Relaxed surfaces of V3N2 (R-3c)

Miller indices refer to the conventional cell with roughly a = 4.9 Å, c = 14.1 Å. A slab's termination, or an adsorbate's site, needn't be the most stable one. Unless it was free, the lattice is the bulk crystal's, which may come from another functional.

A (10-14) slab (32 N and 48 V atoms), relaxed in r2SCAN+rVV10:
80
Lattice="4.8481 0 0 0 14.6772 0 0 0 25.4192" pbc="T T F"
V 3.442 2.134 7.548
V 1.612 5.588 7.533
N 0.122 1.234 8.107
N 4.812 5.029 8.095
N 0.032 8.709 8.215
N 4.758 12.28 8.244
V 0.714 3.217 8.356
V 4.254 6.955 8.369
V 4.158 14.126 8.445
V 0.617 10.524 8.482
N 2.399 9.992 8.936
N 2.399 13.589 8.949
N 2.442 2.608 9.035
N 2.483 6.341 8.987
V 1.682 0.678 9.128
V 3.273 4.392 9.109
V 1.669 8.13 9.119
V 3.142 11.747 9.208
V 4.016 1.763 9.983
V 0.887 5.515 10.011
V 3.997 9.201 9.977
V 0.817 12.845 9.984
V 3.228 6.542 10.85
V 1.642 2.855 10.866
V 1.633 10.211 10.886
V 3.204 13.866 10.888
N 2.422 0.959 10.995
N 2.444 4.64 10.98
N 2.423 8.331 10.987
N 2.399 11.991 11.025
N 0.01 2.202 11.702
N 0.002 5.877 11.719
N 4.829 9.526 11.721
N 0.006 13.195 11.723
V 0.772 0.321 11.838
V 4.089 4.003 11.829
V 0.782 7.669 11.831
V 4.066 11.325 11.845
V 3.282 1.374 12.697
V 1.585 5.04 12.704
V 3.263 8.704 12.715
V 1.566 12.371 12.722
V 0.782 2.419 13.574
V 4.066 6.075 13.588
V 0.76 9.741 13.59
V 4.076 13.424 13.581
N 4.842 0.549 13.696
N 0.019 4.218 13.698
N 4.846 7.867 13.7
N 4.838 11.542 13.717
N 2.449 1.753 14.394
N 2.425 5.413 14.433
N 2.404 9.104 14.439
N 2.426 12.785 14.425
V 3.215 3.533 14.533
V 1.644 14.556 14.532
V 1.62 7.202 14.57
V 3.206 10.889 14.553
V 4.031 0.899 15.435
V 0.851 4.543 15.442
V 3.961 8.229 15.409
V 0.832 11.981 15.436
V 1.706 1.997 16.211
V 3.179 5.614 16.3
V 1.575 9.352 16.31
V 3.166 13.066 16.291
N 2.365 7.403 16.432
N 2.406 11.137 16.384
N 2.449 0.155 16.47
N 2.449 3.753 16.483
V 4.231 3.22 16.937
V 0.69 14.295 16.974
V 0.594 6.789 17.051
V 4.134 10.527 17.063
N 0.091 1.464 17.175
N 4.816 5.035 17.204
N 0.036 8.715 17.324
N 4.726 12.51 17.312
V 3.236 8.156 17.886
V 1.406 11.611 17.871

A (12-35) slab (32 N and 48 V atoms), relaxed in r2SCAN+rVV10:
80
Lattice="5.5092 0 0 2.1332 12.6482 0 0 0 25.3607" pbc="T T F"
N 4.807 11.195 7.42
N 1.414 6.309 7.546
V 6.525 12.203 7.546
V 1.627 0.127 7.705
N 4.162 8.454 7.939
V 5.811 9.534 7.982
N 5.416 1.069 8.112
V 3.191 10.221 8.057
V 5.305 6.872 8.212
V 2.448 7.598 8.38
N 2.58 3.284 8.76
N 7.024 10.873 8.813
V 4.284 4.228 8.873
V 1.593 4.974 8.896
V 3.725 1.595 9.083
V 0.96 2.279 9.317
N 2.089 0.583 9.498
V 5.175 11.503 9.515
N 5.348 5.612 9.657
V 2.409 12.345 9.763
V 4.398 8.853 10.016
N 4.814 2.904 10.189
N 2.582 7.908 10.3
V 1.655 9.618 10.296
V 3.678 6.221 10.501
V 6.438 6.928 10.724
V 2.968 3.513 10.88
N 2.044 5.227 10.881
N 5.341 10.244 11.027
V 5.758 4.331 11.147
V 2.239 0.839 11.425
N 4.807 7.55 11.583
V 4.997 1.633 11.663
N 2.573 12.573 11.712
V 3.707 10.895 11.896
V 6.449 11.558 12.095
V 3.015 8.15 12.285
N 2.076 9.873 12.28
N 3.181 2.248 12.391
V 5.77 8.969 12.54
V 2.225 5.478 12.821
N 4.814 12.199 12.97
N 5.918 4.574 13.081
V 4.979 6.298 13.076
V 1.545 2.889 13.265
V 4.288 3.552 13.465
N 5.422 1.874 13.648
V 0.865 0.165 13.697
N 3.187 6.897 13.777
V 3.622 0.96 13.936
V 2.237 10.116 14.213
N 2.654 4.203 14.333
N 5.95 9.22 14.48
V 5.027 10.934 14.481
V 1.557 7.519 14.636
V 4.317 8.226 14.86
V 0.83 4.829 15.065
N 5.413 6.539 15.06
N 3.181 11.543 15.172
V 3.596 5.594 15.344
V 5.585 2.102 15.598
N 2.647 8.835 15.704
V 2.819 2.945 15.845
N 3.773 1.216 15.863
V 7.035 12.168 16.043
V 2.136 0.204 16.278
N 0.971 3.574 16.548
V 6.402 9.473 16.464
V 3.711 10.219 16.488
N 5.414 11.163 16.6
V 5.547 6.849 16.981
V 2.69 7.576 17.149
N 0.445 0.73 17.249
V 4.803 4.226 17.303
V 2.184 4.913 17.379
N 3.832 5.993 17.422
V 4.235 1.672 17.656
V 1.47 2.244 17.815
N 6.581 8.138 17.814
N 3.188 3.252 17.941

A (21-37) slab (36 N and 54 V atoms), relaxed in r2SCAN+rVV10 with the first 36 atoms held:
90
Lattice="8.7954 0 0 0.5577 8.7777 0 0 0 26.0936" pbc="T T F"
V 5.065 0.864 10.896
N 8.287 1.88 11.033
V 2.908 2.772 11.079
V 3.772 7.514 11.262
N 7.189 8.406 11.307
V 1.058 0.644 11.444
V 2.046 5.462 11.666
N 1.775 7.481 11.659
N 8.914 5.229 11.933
V 8.643 7.247 11.926
V 0.278 3.287 12.147
N 3.5 4.303 12.284
V 6.917 5.195 12.33
V 7.223 1.16 12.513
N 1.844 2.051 12.558
V 5.066 3.067 12.695
N 5.226 1.126 12.91
V 6.055 7.885 12.917
V 3.299 0.893 13.177
N 4.127 7.652 13.184
V 4.287 5.71 13.398
N 7.509 6.726 13.535
V 2.13 7.618 13.581
V 2.436 3.583 13.764
N 5.853 4.474 13.809
V 9.075 5.49 13.946
V 0.71 1.53 14.168
N 0.439 3.549 14.161
N 7.578 1.297 14.435
V 7.307 3.316 14.428
V 8.295 8.134 14.649
N 2.164 0.372 14.786
V 5.581 1.263 14.832
V 6.445 6.006 15.015
N 1.066 6.897 15.06
V 4.288 7.913 15.197
N 5.626 3.355 7.405
V 8.937 4.419 7.564
V 0.343 0.31 7.694
N 7.304 0.256 7.673
V 7 2.226 7.798
N 6.121 6.758 8.051
V 8.075 7.025 8.148
V 5.496 0.035 8.357
V 6.391 4.838 8.373
N 0.904 5.889 8.354
V 4.304 6.739 8.743
V 4.526 2.769 8.778
N 7.945 3.542 8.842
N 2.592 2.658 8.982
V 2.268 4.572 9.08
V 2.842 0.73 9.271
V 0.665 2.415 9.397
N 0.915 0.399 9.453
V 1.579 7.218 9.61
V 7.661 0.355 9.804
N 4.81 8.262 9.789
V 8.548 5.086 10.01
N 3.145 6.002 10.073
V 6.415 6.99 10.176
V 6.836 3.03 10.433
N 6.555 5.057 10.392
V 4.635 4.831 10.648
N 4.907 2.814 10.686
V 4.693 3.942 15.433
N 4.451 5.962 15.419
N 2.761 3.747 15.69
V 2.505 5.782 15.7
V 2.91 1.807 15.924
N 6.205 2.775 16.016
V 0.768 3.722 16.081
N 4.566 0.517 16.303
V 1.669 8.466 16.296
V 7.727 1.455 16.431
V 8.73 6.356 16.629
N 8.467 8.348 16.731
V 6.573 8.023 16.791
V 7.191 4.06 17.024
N 6.84 6.033 17.108
V 4.981 2.093 17.322
V 4.845 5.994 17.33
N 1.326 5.216 17.384
N 8.552 2.797 17.591
V 2.907 4.042 17.682
V 3.415 0.019 17.774
V 1.275 1.633 17.881
N 3.156 2.079 18.031
V 2.405 6.634 18.107
N 2.127 8.518 18.279
N 3.726 5.392 18.668

A (10-17) slab (24 N and 36 V atoms), relaxed in r2SCAN+rVV10 with the first 23 atoms held:
60
Lattice="4.8481 0 0 -2.424 10.8854 0 0 0 26.1993" pbc="T T F"
N 2.424 4.312 11.198
V 0.783 7.438 11.264
V 1.641 2.547 11.532
N 0 5.673 11.598
V -1.566 8.658 11.856
N 2.424 0.758 12.113
V -0.783 3.884 12.18
V 0.783 9.879 12.447
N 0 2.119 12.513
V 1.566 5.105 12.771
N 0 8.09 13.028
V 0.783 0.331 13.095
V -0.783 6.325 13.362
N 2.424 9.451 13.429
V 3.282 1.551 13.686
N 0 4.537 13.943
V 1.641 7.663 14.01
V 0.783 2.772 14.277
N 2.424 5.898 14.344
V -0.858 8.883 14.601
N 0 0.984 14.858
V 3.207 4.11 14.925
V 1.641 10.104 15.192
V 1.577 4.423 7.563
N -0.027 7.492 7.744
V -0.687 5.803 8.015
N -0.046 3.939 8.281
V 3.311 1.029 8.443
V 1.566 7.16 8.615
N 2.44 5.425 8.841
V 0.695 2.302 8.992
N 0.049 0.451 9.203
V -0.79 8.358 9.187
V 3.247 3.608 9.434
N 2.414 1.877 9.809
V 1.693 9.692 9.84
V 0.861 4.894 10.029
N 2.432 7.879 10.243
V 1.608 0.071 10.328
V 3.217 6.104 10.599
N 0.014 9.23 10.71
V 3.986 1.323 10.956
N 2.449 2.34 15.233
V 0.844 5.321 15.527
V 1.635 0.565 15.835
N 2.405 8.309 15.776
V 3.2 6.566 16.099
N -0.02 9.668 16.204
V 4.06 1.795 16.451
V 0.71 7.858 16.635
N 2.446 4.83 16.747
V 1.721 3.064 16.91
N -0.018 6.22 17.132
V -0.626 4.436 17.329
V -1.685 9.305 17.27
N 2.468 1.357 17.667
V 0.834 10.523 17.729
N 0.101 2.835 17.984
V 0.719 1.032 18.276
N 2.406 10.276 18.684

A (01-15) slab (20 N and 30 V atoms), relaxed in r2SCAN+rVV10:
50
Lattice="4.8481 0 0 2.424 8.4548 0 0 0 25.9979" pbc="T T F"
N 2.61 6.403 7.586
V 3.576 4.721 7.7
N 4.81 1.306 7.751
V 6.56 8.03 7.967
V 5.522 2.968 8.193
N 2.448 0.247 8.707
V 4.067 6.966 8.689
N 2.373 3.767 8.819
V 3.278 1.975 8.894
V 6.407 5.605 9.187
V 0.806 0.816 9.641
N 4.851 2.71 9.971
V 3.997 4.486 10.031
N 4.877 6.252 10.233
V 5.659 8.111 10.504
V 1.668 3.365 10.758
N 2.415 5.215 11.071
V 3.275 6.967 11.26
N 4.863 0.285 11.366
V 4.052 2.121 11.654
V 5.653 5.866 11.991
N 4.851 7.713 12.336
V 1.572 1.008 12.432
N 2.419 2.769 12.49
V 3.21 4.611 12.802
V 6.487 8.358 13.196
N 4.853 1.746 13.508
V 5.7 3.507 13.566
N 4.845 5.256 13.662
V 4.043 7.103 14.007
V 3.22 2.393 14.344
N 2.409 4.229 14.632
V 6.421 6.002 14.738
N 2.433 7.754 14.927
V 0.756 1.149 15.24
V 4.037 4.858 15.494
N 4.82 6.717 15.765
V 3.275 0.029 15.967
N 2.422 1.804 16.027
V 1.618 3.699 16.356
V 3.289 7.365 16.811
V 3.994 2.54 17.104
N 4.899 0.748 17.179
N 4.824 4.267 17.291
V 5.629 6.003 17.309
V 1.75 1.546 17.805
V 3.137 4.939 18.031
N 2.462 3.209 18.247
V 6.121 8.248 18.298
N 2.238 6.566 18.412

A (21-37) slab (36 N and 54 V atoms), relaxed in r2SCAN+rVV10:
90
Lattice="8.7954 0 0 0.5577 8.7777 0 0 0 26.0936" pbc="T T F"
N 5.604 3.356 7.393
V 8.92 4.543 7.621
N 7.194 0.29 7.813
V 6.957 2.202 7.809
N 6.102 6.774 8.067
V 8.019 7.169 8.175
V 5.373 0.053 8.383
V 6.405 4.849 8.351
N 0.881 6.056 8.374
V 4.503 2.774 8.76
N 7.967 3.491 8.796
V 4.292 6.725 8.778
N 2.566 2.679 8.96
V 2.253 4.622 9.079
V 2.766 0.719 9.296
N 0.86 0.429 9.356
V 0.684 2.406 9.445
V 1.573 7.315 9.664
V 7.652 0.343 9.807
N 4.764 8.264 9.834
V 8.542 5.104 9.986
N 3.126 6.012 10.105
V 6.402 6.998 10.176
V 6.839 3.015 10.408
N 6.56 5.051 10.364
N 4.898 2.827 10.669
V 4.637 4.834 10.656
V 5.035 0.899 10.902
N 8.295 1.875 11.032
V 2.886 2.75 11.053
V 3.73 7.517 11.292
N 7.173 8.421 11.316
V 1.053 0.652 11.447
V 2.031 5.442 11.674
N 1.744 7.493 11.676
N 8.907 5.236 11.931
V 8.619 7.245 11.924
V 0.284 3.297 12.138
N 3.491 4.305 12.288
V 6.914 5.178 12.31
V 7.216 1.165 12.506
N 1.848 2.065 12.561
V 5.054 3.083 12.682
N 5.219 1.136 12.905
V 6.064 7.878 12.911
V 3.289 0.899 13.183
N 4.134 7.641 13.189
V 4.299 5.695 13.411
N 7.505 6.712 13.533
V 2.137 7.612 13.587
V 2.439 3.6 13.784
N 5.862 4.473 13.805
V 9.069 5.48 13.956
V 0.734 1.533 14.169
N 0.446 3.541 14.162
N 7.609 1.284 14.417
V 7.322 3.335 14.419
V 8.3 8.126 14.647
N 2.18 0.357 14.778
V 5.623 1.261 14.802
V 6.467 6.028 15.041
N 1.058 6.902 15.061
V 4.318 7.879 15.192
V 4.716 3.944 15.437
N 4.455 5.951 15.424
N 2.794 3.727 15.729
V 2.514 5.762 15.685
V 2.951 1.78 15.918
N 6.227 2.766 15.988
V 0.811 3.674 16.107
N 4.59 0.513 16.26
V 1.701 8.435 16.287
V 7.78 1.462 16.43
V 8.669 6.372 16.649
N 8.493 8.349 16.737
V 6.588 8.059 16.797
V 7.1 4.155 17.014
N 6.787 6.099 17.134
V 5.061 2.053 17.316
N 1.386 5.287 17.298
V 4.85 6.004 17.333
N 8.472 2.722 17.719
V 2.948 3.929 17.742
V 3.98 8.725 17.71
V 1.335 1.609 17.919
N 3.251 2.004 18.027
V 2.396 6.575 18.285
N 2.159 8.488 18.281
V 0.433 4.235 18.473
N 3.749 5.422 18.701

A (21-34) slab (32 N and 48 V atoms), relaxed in r2SCAN+rVV10:
80
Lattice="5.5092 0 0 -1.2428 12.0965 0 0 0 26.5432" pbc="T T F"
N 1.36 9.195 7.421
N 1.423 0.29 7.562
V 2.8 1.477 7.987
V 3.909 11.815 7.965
V 2.969 8.886 8.264
V 1.127 10.864 8.261
N 4.132 7.323 8.523
N 4.619 1.394 8.628
V 0.337 8.264 8.667
V 2.478 6.332 8.931
N 3.515 4.588 9.001
N 2.922 10.632 9.117
V -0.409 5.711 9.237
V 1.803 3.662 9.329
V 0.988 0.951 9.515
V 4.456 3.016 9.677
V 3.7 0.272 10.09
V -0.939 10.331 10.134
N 1.271 5.374 10.178
N 0.682 11.422 10.187
N 0.765 2.623 10.555
V 3.879 7.7 10.615
N 0.18 8.684 10.557
V 1.826 9.764 10.616
V 3.13 5.037 11.062
V 1.104 7.064 11.137
V 2.432 2.344 11.597
N 4.069 3.407 11.622
V 0.366 4.343 11.561
N 3.461 9.472 11.627
N 3.56 0.691 12.007
V 5.204 1.761 12.017
N 2.933 6.739 12.033
V 0.512 11.836 12.079
V -0.247 9.156 12.501
V 3.265 11.172 12.591
V 2.505 8.462 13.012
N 1.327 1.474 13.073
V 4.574 6.435 13.062
N 0.69 7.534 13.084
V 3.894 3.854 13.531
N 0.2 4.782 13.459
V 1.826 5.881 13.481
N -0.436 10.842 13.471
V 3.135 1.143 13.952
V 1.138 3.16 14.042
V 0.378 0.479 14.464
N 3.466 5.576 14.51
V 1.196 10.555 14.526
N 2.84 11.625 14.536
N 2.939 2.843 14.916
N 2.331 8.909 14.921
V 3.968 9.972 14.946
V 0.524 7.973 14.982
V -0.213 5.252 15.406
V 3.269 7.279 15.481
V 4.574 2.552 15.927
V 2.52 4.616 15.928
N 0.711 3.632 15.986
N 0.126 9.693 15.989
N 0.208 0.894 16.356
V 1.829 1.985 16.409
N -0.381 6.942 16.365
V 2.7 12.043 16.453
V 1.943 9.3 16.866
V -0.098 11.365 17.028
V 4.596 8.653 17.214
V 1.3 6.605 17.306
N 3.477 1.684 17.426
N 2.885 7.728 17.542
V 3.922 5.984 17.612
V 0.553 4.051 17.876
N 1.781 10.921 17.915
N 2.268 4.992 18.02
V 5.273 1.451 18.282
V 3.431 3.43 18.279
V 2.49 0.501 18.579
V 3.6 10.839 18.556
N -0.532 12.026 18.981
N 5.04 3.121 19.122
